Relaxed structures: P4/mmm Ba2Nb5O9(001) on F-43m BeTe(110)

4 cells of Ba2Nb5O9(001) on 3 of BeTe(110), with [110] along [001]; the film is strained by +1.6% and −4.2% in the plane and +1.1% along its normal. The learned potential PET-MAD placed the film on the substrate, for up to three pairs of terminations. DFT then relaxed up to 6 Å on each side of the interface, with the rest of the substrate held and the rest of the film rigid, and the same atoms of each slab alone.

The interface (8 Ba, 30 Be, 20 Nb, 36 O and 30 Te atoms), relaxed in r2SCAN+rVV10:
124
Lattice="0 5.6448 0 -11.9745 0 0 0 0 44.8" pbc="T T F"
Te -11.969 1.301 6.548
Te -7.978 1.301 6.548
Te -3.986 1.301 6.548
Be -9.974 2.413 7.189
Be -5.982 2.413 7.189
Be -1.991 2.413 7.189
Be -11.972 0.013 8.63
Be -7.981 0.013 8.63
Be -3.989 0.013 8.63
Te -9.976 4.237 8.713
Te -5.985 4.237 8.713
Te -1.993 4.237 8.713
Te -11.973 1.399 10.677
Te -7.981 1.399 10.677
Te -3.99 1.399 10.677
Be -9.977 2.812 10.703
Be -5.985 2.812 10.703
Be -1.994 2.812 10.703
Be -7.983 0 12.673
Be -3.992 0 12.673
Be 0 0 12.673
Te -9.979 4.234 12.673
Te -5.987 4.234 12.673
Te -1.996 4.234 12.673
Te -7.983 1.411 14.669
Te -3.992 1.411 14.669
Te 0 1.411 14.669
Be -9.979 2.822 14.669
Be -5.987 2.822 14.669
Be -1.996 2.822 14.669
Be -7.983 0 16.665
Be -3.992 0 16.665
Be 0 0 16.665
Te -9.979 4.234 16.665
Te -5.987 4.234 16.665
Te -1.996 4.234 16.665
Te -7.983 1.411 18.661
Te -3.992 1.411 18.661
Te 0 1.411 18.661
Be -9.979 2.822 18.661
Be -5.987 2.822 18.661
Be -1.996 2.822 18.661
Be -11.971 5.629 20.633
Be -7.98 5.638 20.64
Be -3.996 5.635 20.641
Te -9.974 4.231 20.665
Te -5.988 4.229 20.665
Te -1.998 4.233 20.658
Te -11.969 1.435 22.614
Te -7.98 1.421 22.632
Te -3.995 1.419 22.634
Be -2.003 2.839 22.656
Be -9.965 2.852 22.679
Be -5.989 2.866 22.691
Be -11.972 5.244 24.074
Be -7.99 5.207 24.073
Be -3.978 5.214 24.091
Te -1.966 4.136 24.746
Te -9.999 4.162 24.777
Te -5.987 4.18 24.767
Ba -11.543 2.659 27.919
Ba -8.481 5.447 27.945
O -8.489 2.589 28.026
Ba -5.52 2.628 27.986
O -2.584 2.575 28.049
O -11.579 5.517 28.017
O -5.541 5.517 28.049
Ba -2.561 5.466 27.998
O -1.052 4.046 29.941
O -10.033 4.051 29.909
O -10.033 1.228 29.953
O -7.04 1.223 30
O -4.046 1.223 30.014
O -1.051 1.232 29.991
Nb -8.536 2.631 29.956
Nb -2.542 2.634 29.98
O -7.036 4.048 29.954
O -4.046 4.05 29.963
Nb -11.524 5.47 29.95
Nb -5.541 5.462 29.985
O -8.55 2.647 31.962
O -2.546 2.649 31.978
O -5.548 5.45 31.98
O -11.522 5.452 31.957
Ba -11.526 2.638 32.095
Ba -5.545 2.635 32.105
Ba -8.54 5.46 32.097
Ba -2.543 5.462 32.106
O -10.034 1.226 34.025
O -7.041 1.226 34.024
O -4.047 1.226 34.025
O -1.053 1.226 34.024
O -10.034 4.048 34.024
O -7.04 4.048 34.025
O -4.047 4.048 34.024
O -1.053 4.048 34.025
Nb -8.536 2.637 34.118
Nb -2.549 2.637 34.118
Nb -11.53 5.46 34.118
Nb -5.543 5.46 34.118
O -11.529 2.637 36.076
O -5.542 2.637 36.076
O -8.535 5.459 36.076
O -2.548 5.459 36.076
Nb -10.035 1.224 36.199
Nb -7.032 1.221 36.197
Nb -4.048 1.224 36.199
Nb -1.045 1.221 36.197
Nb -10.026 4.043 36.197
Nb -7.041 4.046 36.199
Nb -4.038 4.043 36.197
Nb -1.054 4.046 36.199
Nb -8.533 2.644 38.156
Nb -2.546 2.644 38.156
Nb -11.526 5.466 38.156
Nb -5.539 5.466 38.156
O -10.032 1.227 38.268
O -7.039 1.226 38.267
O -4.045 1.227 38.268
O -1.052 1.226 38.267
O -10.033 4.048 38.267
O -7.038 4.05 38.268
O -4.045 4.048 38.267
O -1.051 4.05 38.268

The strained slab of P4/mmm Ba2Nb5O9(001) alone (8 Ba, 20 Nb and 36 O atoms), relaxed in r2SCAN+rVV10:
64
Lattice="0 5.6448 0 -11.9745 0 0 0 0 24" pbc="T T F"
Ba -11.518 2.637 6.921
O -8.54 2.635 6.891
Ba -5.531 2.636 6.921
O -2.552 2.635 6.891
O -11.531 5.458 6.891
Ba -8.526 5.459 6.921
O -5.544 5.459 6.891
Ba -2.538 5.46 6.921
O -10.03 1.224 8.839
O -7.036 1.226 8.838
O -4.043 1.224 8.839
O -1.049 1.226 8.838
O -10.03 4.048 8.838
O -7.036 4.047 8.837
O -4.043 4.048 8.838
O -1.049 4.047 8.837
Nb -8.532 2.636 8.855
Nb -2.544 2.636 8.855
Nb -11.525 5.459 8.855
Nb -5.538 5.459 8.855
O -8.535 2.637 10.846
O -2.548 2.637 10.846
O -11.529 5.459 10.846
O -5.542 5.459 10.846
Ba -11.527 2.636 10.996
Ba -5.54 2.636 10.996
Ba -8.533 5.459 10.995
Ba -2.546 5.459 10.996
O -10.032 1.225 12.906
O -7.038 1.225 12.905
O -4.044 1.225 12.906
O -1.051 1.225 12.905
O -10.032 4.047 12.905
O -7.038 4.047 12.906
O -4.045 4.047 12.905
O -1.051 4.047 12.906
Nb -8.534 2.636 13
Nb -2.546 2.636 13
Nb -11.527 5.458 13
Nb -5.54 5.458 13
O -11.526 2.636 14.958
O -5.539 2.636 14.958
O -8.533 5.458 14.958
O -2.546 5.458 14.958
Nb -10.032 1.223 15.08
Nb -7.029 1.22 15.078
Nb -4.045 1.223 15.08
Nb -1.042 1.22 15.078
Nb -10.023 4.042 15.078
Nb -7.039 4.045 15.08
Nb -4.036 4.042 15.078
Nb -1.051 4.045 15.08
Nb -8.53 2.643 17.038
Nb -2.543 2.643 17.038
Nb -11.524 5.465 17.038
Nb -5.537 5.465 17.038
O -10.029 1.226 17.149
O -7.036 1.225 17.148
O -4.042 1.226 17.149
O -1.049 1.225 17.148
O -10.03 4.048 17.148
O -7.036 4.048 17.149
O -4.043 4.048 17.148
O -1.048 4.048 17.149

The interface (8 Ba, 30 Be, 20 Nb, 36 O and 30 Te atoms), relaxed in r2SCAN+rVV10:
124
Lattice="0 5.6448 0 -11.9745 0 0 0 0 44.8" pbc="T T F"
Te -11.969 1.301 6.71
Te -7.978 1.301 6.71
Te -3.986 1.301 6.71
Be -9.974 2.413 7.351
Be -5.982 2.413 7.351
Be -1.991 2.413 7.351
Be -11.972 0.013 8.791
Be -7.981 0.013 8.791
Be -3.989 0.013 8.791
Te -9.976 4.237 8.874
Te -5.985 4.237 8.874
Te -1.993 4.237 8.874
Te -11.973 1.399 10.838
Te -7.981 1.399 10.838
Te -3.99 1.399 10.838
Be -9.977 2.812 10.865
Be -5.985 2.812 10.865
Be -1.994 2.812 10.865
Be -7.983 0 12.835
Be -3.992 0 12.835
Be 0 0 12.835
Te -9.979 4.234 12.835
Te -5.987 4.234 12.835
Te -1.996 4.234 12.835
Te -7.983 1.411 14.831
Te -3.992 1.411 14.831
Te 0 1.411 14.831
Be -9.979 2.822 14.831
Be -5.987 2.822 14.831
Be -1.996 2.822 14.831
Be -7.983 0 16.826
Be -3.992 0 16.826
Be 0 0 16.826
Te -9.979 4.234 16.826
Te -5.987 4.234 16.826
Te -1.996 4.234 16.826
Te -7.983 1.411 18.822
Te -3.992 1.411 18.822
Te 0 1.411 18.822
Be -9.979 2.822 18.822
Be -5.987 2.822 18.822
Be -1.996 2.822 18.822
Te -9.997 4.229 20.827
Te -5.982 4.248 20.786
Te -1.982 4.224 20.828
Be -7.993 5.633 20.788
Be -3.976 5.638 20.791
Be -0.003 0.016 20.854
Te -7.97 1.441 22.765
Te -4.002 1.448 22.765
Be -9.994 2.803 22.837
Be -1.971 2.8 22.839
Be -5.987 2.858 22.778
Te -11.968 1.378 22.917
Be -7.935 5.298 24.289
Be -4.03 5.303 24.289
Te -5.981 4.121 24.872
Te -9.919 4.173 24.852
Te -2.05 4.171 24.852
Be -11.971 5.532 24.899
Nb -11.966 0.856 27.636
O -7.49 2.23 27.642
O -4.468 2.229 27.642
O -7.496 5.077 27.646
O -4.461 5.077 27.646
Nb -5.978 0.835 27.686
O -10.484 2.233 27.659
O -1.473 2.233 27.658
Nb -8.999 3.655 27.68
Nb -2.958 3.655 27.68
O -10.479 5.075 27.705
O -1.478 5.074 27.705
Nb -10.458 2.23 29.724
Nb -7.473 2.229 29.702
Nb -4.483 2.229 29.702
Nb -1.499 2.23 29.723
Nb -10.466 5.046 29.734
Nb -1.491 5.046 29.734
Nb -7.471 5.057 29.692
Nb -4.486 5.057 29.692
O -8.97 0.82 29.794
O -2.987 0.82 29.793
O -11.966 3.635 29.793
O -5.979 3.644 29.771
Nb -5.979 0.822 31.744
Nb -11.966 0.83 31.759
Nb -8.975 3.645 31.752
Nb -2.982 3.645 31.752
O -10.466 2.234 31.879
O -7.472 2.235 31.864
O -4.485 2.234 31.864
O -1.491 2.235 31.878
O -10.468 5.059 31.887
O -7.472 5.054 31.862
O -4.485 5.055 31.862
O -1.489 5.058 31.887
Ba -8.967 0.823 33.784
Ba -2.98 0.823 33.784
Ba -11.961 3.645 33.784
Ba -5.974 3.645 33.784
O -11.971 0.821 33.926
O -5.984 0.821 33.926
O -8.977 3.644 33.926
O -2.99 3.644 33.926
Nb -11.965 0.823 35.913
Nb -5.978 0.823 35.913
O -10.47 2.232 35.932
O -7.475 2.234 35.931
O -4.483 2.232 35.932
O -1.488 2.234 35.931
Nb -8.972 3.645 35.913
Nb -2.984 3.645 35.913
O -10.469 5.056 35.931
O -7.476 5.055 35.932
O -4.482 5.056 35.931
O -1.489 5.055 35.932
Ba -8.962 0.824 37.815
Ba -2.974 0.824 37.815
Ba -11.955 3.647 37.815
Ba -5.968 3.647 37.815
O -5.988 0.818 37.912
O -0.001 0.818 37.912
O -8.982 3.64 37.912
O -2.994 3.64 37.912

The strained slab of P4/mmm Ba2Nb5O9(001) alone (8 Ba, 20 Nb and 36 O atoms), relaxed in r2SCAN+rVV10:
64
Lattice="0 5.6448 0 -11.9745 0 0 0 0 24" pbc="T T F"
O -10.548 2.692 6.884
O -7.555 2.692 6.884
O -4.56 2.692 6.884
O -1.567 2.692 6.884
O -10.548 5.515 6.884
O -7.555 5.516 6.884
O -4.561 5.515 6.884
O -1.567 5.516 6.884
Nb -6.058 1.284 6.978
Nb -0.07 1.284 6.978
Nb -9.051 4.106 6.978
Nb -3.064 4.106 6.978
Nb -10.548 2.694 8.943
Nb -7.553 2.693 8.944
Nb -4.56 2.694 8.944
Nb -1.566 2.693 8.944
Nb -10.544 5.514 8.944
Nb -7.556 5.515 8.943
Nb -4.557 5.514 8.944
Nb -1.569 5.515 8.943
O -9.051 1.283 9.029
O -3.063 1.283 9.029
O -6.057 4.105 9.029
O -0.07 4.105 9.029
Nb -6.058 1.281 11
Nb -0.071 1.281 11
Nb -9.052 4.104 10.999
Nb -3.064 4.104 10.999
O -10.548 2.692 11.104
O -7.554 2.693 11.104
O -4.561 2.692 11.104
O -1.567 2.693 11.104
O -10.548 5.515 11.104
O -7.554 5.515 11.104
O -4.561 5.516 11.104
O -1.567 5.515 11.104
Ba -9.047 1.282 13.016
Ba -3.06 1.282 13.016
Ba -6.054 4.104 13.016
Ba -0.066 4.104 13.016
O -6.064 1.28 13.158
O -0.076 1.28 13.158
O -9.057 4.102 13.158
O -3.07 4.102 13.158
Nb -6.058 1.282 15.145
Nb -0.07 1.282 15.145
Nb -9.051 4.104 15.145
Nb -3.064 4.104 15.145
O -10.55 2.691 15.164
O -7.555 2.693 15.163
O -4.562 2.691 15.164
O -1.568 2.693 15.163
O -10.549 5.515 15.163
O -7.556 5.514 15.164
O -4.561 5.515 15.163
O -1.569 5.514 15.164
Ba -9.042 1.283 17.047
Ba -3.054 1.283 17.047
Ba -6.048 4.106 17.047
Ba -0.061 4.106 17.047
O -6.068 1.277 17.144
O -0.081 1.277 17.144
O -9.062 4.099 17.144
O -3.074 4.099 17.144
